Relaxed surfaces of SbLiCu2O4 (C2/c)

Miller indices refer to the conventional cell with roughly a = 12.2 Å, b = 6.2 Å, c = 5.4 Å, beta = 107.0°. A slab's termination, or an adsorbate's site, needn't be the most stable one. Unless it was free, the lattice is the bulk crystal's, which may come from another functional.

A (22-3) slab (28 Cu, 14 Li, 56 O and 14 Sb atoms), relaxed in r2SCAN:
112
Lattice="6.7587 0 0 -2.4972 18.2685 0 0 0 24.9824" pbc="T T F"
Sb 4.182 17.995 7.062
O 1.89 0.94 7.335
O 0.913 3.747 7.314
O 4.559 5.56 7.256
Li 2.698 4.584 7.364
O 2.367 17.335 7.389
Cu -0.632 4.657 7.453
Cu 3.404 0.017 7.602
O 6.326 1.368 8.394
Sb 1.361 2.34 8.546
Cu 4.688 2.22 8.61
O 2.309 6.043 8.619
O -2.075 16.926 8.621
O 3.129 3.164 8.732
Sb 4.142 6.582 8.816
Cu 0.712 6.843 8.843
O -0.926 7.695 8.778
O 4.95 10.543 8.765
O 1.86 12.345 8.8
Li 2.596 16.107 8.785
Li 0.033 11.467 8.888
O 0.969 15.044 8.896
Cu -0.498 16.085 8.893
Cu 3.39 11.435 8.983
O 3.634 8.207 9.92
Cu 1.989 9.038 10.091
Sb 5.428 9.222 10.055
O 0.44 9.961 10.123
O 1.754 1.055 10.194
O 0.79 3.432 10.21
Li 2.67 4.538 10.217
O -0.423 12.813 10.249
Sb 1.347 13.63 10.152
Li 4.112 18.127 10.199
Cu 6.007 4.459 10.254
O 4.495 5.482 10.325
Cu 0.755 18.226 10.284
Cu 4.798 13.717 10.396
O 3.201 14.619 10.366
O 2.303 17.296 10.413
O -0.941 7.92 11.625
Cu 3.311 11.419 11.629
O 6.189 1.374 11.684
Cu 0.592 6.857 11.728
O 4.795 10.286 11.66
Li 0.059 11.512 11.737
O 1.846 12.474 11.673
O 0.997 15.036 11.73
Cu -0.63 15.934 11.741
Sb 1.186 2.157 11.756
Cu 4.633 2.3 11.781
O 2.084 5.818 11.797
Sb 2.782 16.004 11.753
O -2.217 16.821 11.812
O 2.988 3.167 11.857
Li 3.929 6.732 11.851
Li 6.601 0.045 13.131
O 0.783 3.61 13.126
O 1.687 0.959 13.186
Cu 5.897 4.477 13.201
Sb 2.585 4.62 13.227
O 3.491 8.224 13.171
Sb 5.251 9.041 13.229
Cu 1.904 9.112 13.241
Li 1.216 13.533 13.246
O 4.341 5.403 13.299
O 0.278 10.009 13.253
O -0.572 12.571 13.31
O 3.238 14.76 13.322
Cu 0.682 18.188 13.254
Cu 4.722 13.627 13.353
O 2.215 17.125 13.357
O -1.029 7.749 14.57
O 4.832 10.426 14.616
Cu 3.235 11.329 14.586
O 6.035 1.295 14.658
Cu 4.523 2.318 14.729
Cu 0.519 6.819 14.699
O 1.697 12.233 14.733
Li 1.102 2.239 14.765
O 2.981 3.345 14.772
O 2.018 5.723 14.789
Li 3.921 6.919 14.783
Sb -0.073 11.416 14.83
O 0.834 15.084 14.859
Sb 2.605 15.824 14.927
Cu -0.715 16.008 14.891
O 4.399 16.838 15.062
Cu 4.643 13.61 16
Cu 1.772 8.961 16.09
O 0.305 10.002 16.086
Li 1.241 13.579 16.095
Cu 0.562 18.202 16.139
Sb 6.388 0.195 16.167
Li 5.437 8.938 16.197
O -0.585 12.701 16.182
O 3.083 14.502 16.218
O 2.2 17.351 16.204
O 0.643 3.613 16.251
O 1.462 0.734 16.363
Sb 2.41 4.437 16.436
Cu 5.842 4.557 16.372
O 3.349 8.12 16.361
O 4.204 5.409 16.589
Cu 0.367 6.76 17.38
Cu 4.403 2.12 17.529
Li 1.073 2.193 17.619
O 1.881 5.837 17.648
O 5.666 7.71 17.594
O 5.971 1.217 17.726
O 2.858 3.03 17.669
Sb 3.851 7.051 17.92

A (22-3) slab (28 Cu, 14 Li, 56 O and 14 Sb atoms), relaxed in r2SCAN:
112
Lattice="6.7587 0 0 -2.4972 18.2685 0 0 0 23.6407" pbc="T T F"
Sb 3.99 6.525 7.129
Sb 1.304 2.259 7.245
O 4.991 10.547 7.334
O 1.901 12.323 7.295
Li 2.783 16.091 7.318
O -0.791 7.739 7.374
Li 0.056 11.416 7.421
O 1.008 15.058 7.371
O -2.13 16.624 7.356
O 6.255 1.399 7.464
O 2.174 5.867 7.507
Cu 3.427 11.417 7.514
O 3.152 3.004 7.607
Cu -0.647 15.794 7.565
Cu 0.734 6.848 7.684
Cu 4.714 2.206 7.806
O 3.644 8.171 8.424
Cu 2.01 9.035 8.633
Sb 5.445 9.156 8.577
Sb 1.394 13.631 8.628
Li 4.16 18.073 8.564
O 4.538 5.499 8.712
O -0.394 12.846 8.706
Li 2.679 4.539 8.803
Cu 6.013 4.479 8.826
O 0.452 9.97 8.762
Cu 4.852 13.799 8.781
O 1.738 0.998 8.871
O 0.793 3.447 8.877
O 3.215 14.619 8.872
O 2.301 17.308 8.881
Cu 3.307 0.041 8.982
Cu 3.299 11.363 10.12
O -0.924 7.884 10.226
O 4.799 10.247 10.203
Li 0.077 11.499 10.159
O 1.859 12.464 10.154
O 1.008 15.05 10.182
Cu -0.629 15.938 10.191
Sb 2.791 16.035 10.241
Li 3.937 6.685 10.284
Cu 0.598 6.81 10.343
Sb 1.159 2.153 10.423
Cu 4.612 2.284 10.421
O -2.209 16.814 10.379
O 6.164 1.389 10.49
O 2.979 3.143 10.531
O 2.106 5.804 10.455
Li 1.261 13.615 11.741
O 1.689 0.955 11.839
O 0.799 3.613 11.799
O 3.493 8.211 11.76
Sb 5.25 9.012 11.769
Cu 1.935 9.124 11.782
O 0.306 10.007 11.841
O -0.584 12.664 11.802
Cu 4.691 13.684 11.842
O 3.184 14.749 11.81
O 2.182 17.139 11.831
Cu 0.676 18.204 11.799
Li 6.603 0.005 11.9
Cu 5.929 4.496 11.859
Sb 2.613 4.607 11.872
O 4.371 5.409 11.881
O 4.885 10.476 13.11
O -1.001 7.816 13.186
Cu 3.252 11.335 13.219
Sb -0.054 11.466 13.218
O 1.7 12.23 13.151
Cu 0.507 6.81 13.298
O 0.816 15.074 13.262
O 3.064 3.373 13.437
O 2.029 5.735 13.415
Li 3.927 6.935 13.357
Sb 2.575 15.854 13.4
Cu -0.763 15.95 13.45
O 6.005 1.155 13.487
Li 1.028 2.12 13.482
Cu 4.565 2.256 13.521
O 4.359 16.838 13.458
Cu 4.557 13.578 14.659
Cu 1.85 9.14 14.815
Li 5.185 9.081 14.838
O 0.312 10.172 14.764
O -0.633 12.622 14.77
O 3.066 14.58 14.76
O 2.152 17.269 14.769
O 1.499 0.774 14.935
O 0.653 3.65 14.879
O 3.326 8.121 14.929
Cu 0.515 18.089 14.859
Cu 5.853 4.585 15.007
Sb 3.973 18.257 15.013
Sb 2.419 4.463 15.064
Li 1.206 13.815 15.077
O 4.219 5.448 15.217
Cu 3.149 11.414 15.834
Cu 0.371 6.772 15.957
O 4.712 10.616 16.034
Cu 4.437 2.203 16.127
O 5.689 7.753 16.133
Cu -0.746 16.094 16.076
Li 1.049 2.203 16.22
O 1.609 12.221 16.177
O 5.963 1.297 16.346
O 2.872 3.073 16.306
O 1.896 5.88 16.267
O 0.738 15.264 16.285
Li 2.583 15.797 16.323
O 4.359 16.83 16.27
Sb -0.199 11.36 16.396
Sb 3.873 7.095 16.512

A (11-1) slab (12 Cu, 6 Li, 24 O and 6 Sb atoms), relaxed in r2SCAN:
48
Lattice="6.7587 0 0 -2.6663 7.01 0 0 0 25.6952" pbc="T T F"
O -2.2 5.859 7.241
Li 2.7 4.937 7.545
Cu -0.641 4.99 7.614
O 0.903 4.044 7.669
O 1.767 1.257 8.295
O 2.326 6.597 8.521
Sb 0.068 0.173 8.562
Cu 3.402 0.434 8.558
O 3.124 3.794 9.149
Sb 1.362 3.011 9.212
O -0.431 2.008 9.309
Cu 4.679 2.868 9.326
O -2.258 6.429 10.273
Cu -0.745 5.416 10.433
Li 2.668 5.515 10.371
O 0.798 4.396 10.602
O 1.778 2.066 11.04
Cu 3.287 1.023 11.358
Li -0.167 0.905 11.499
O 4.768 0.019 11.675
O 2.991 4.451 12.269
Sb 1.193 3.45 12.378
Cu 4.639 3.577 12.356
O -0.556 2.647 12.458
O -2.432 6.947 13.238
Cu -0.867 6.016 13.339
Sb 2.578 6.144 13.317
O 0.78 5.142 13.427
O 1.67 2.565 14.02
Li -0.154 1.679 14.196
Cu 3.151 1.561 14.337
O 4.659 0.517 14.656
O 2.973 5.197 15.093
Li 1.104 4.079 15.325
Cu 4.516 4.178 15.262
O -0.73 3.165 15.422
O 0.11 0.576 16.387
Cu -0.908 6.725 16.37
O 0.648 5.799 16.546
Sb 2.409 6.583 16.483
Cu 3.035 2.149 17.137
Sb -0.39 2.41 17.134
O 1.445 2.996 17.174
O 4.67 1.326 17.4
O 2.868 5.549 18.026
Cu 4.412 4.603 18.081
Li 1.072 4.657 18.15
O -0.788 3.735 18.454

A (001) slab (12 Cu, 6 Li, 24 O and 6 Sb atoms), relaxed in r2SCAN:
48
Lattice="6.1909 0 0 -3.0954 6.0082 0 0 0 28.1052" pbc="T T F"
O 2.453 5.196 7.078
O -0.775 5.022 7.278
Cu 2.252 3.412 7.516
Li 3.867 0.101 7.682
Sb 0.868 0.179 7.721
O 2.165 1.595 7.705
Cu -0.69 3.346 7.895
O -0.631 1.566 8.317
O -2.367 5.846 9.702
O 0.861 5.815 9.746
Sb 5.324 1.07 10.238
Cu 3.907 4.052 10.249
Cu 0.794 4.076 10.275
Li 2.442 0.951 10.364
O 0.667 2.31 10.845
O 3.938 2.303 10.752
O 5.553 0.523 12.181
O 2.251 0.51 12.302
Cu 2.336 4.751 12.718
Sb 0.884 1.774 12.786
Li 3.774 1.766 12.79
Cu -0.787 4.787 12.848
O 2.245 3.031 13.295
O -0.653 3.011 13.381
O 0.653 1.232 14.724
O 3.946 1.211 14.81
Sb -0.884 2.468 15.319
Li 2.417 2.476 15.315
Cu -2.308 5.463 15.257
Cu 0.759 5.499 15.387
O 3.94 3.733 15.803
O 0.638 3.72 15.924
O -0.667 1.932 17.26
O 2.253 1.939 17.353
Li 3.749 3.292 17.742
Cu 5.396 0.166 17.83
Cu 2.284 0.19 17.857
Sb 0.866 3.173 17.867
O -0.728 4.404 18.403
O 2.234 4.435 18.36
O 0.631 2.677 19.788
Cu 0.69 0.896 20.21
O 4.026 2.647 20.4
Sb -0.868 4.064 20.384
Li 2.324 4.142 20.423
Cu 3.939 0.831 20.589
O -2.32 5.228 20.827
O 0.643 5.055 21.027
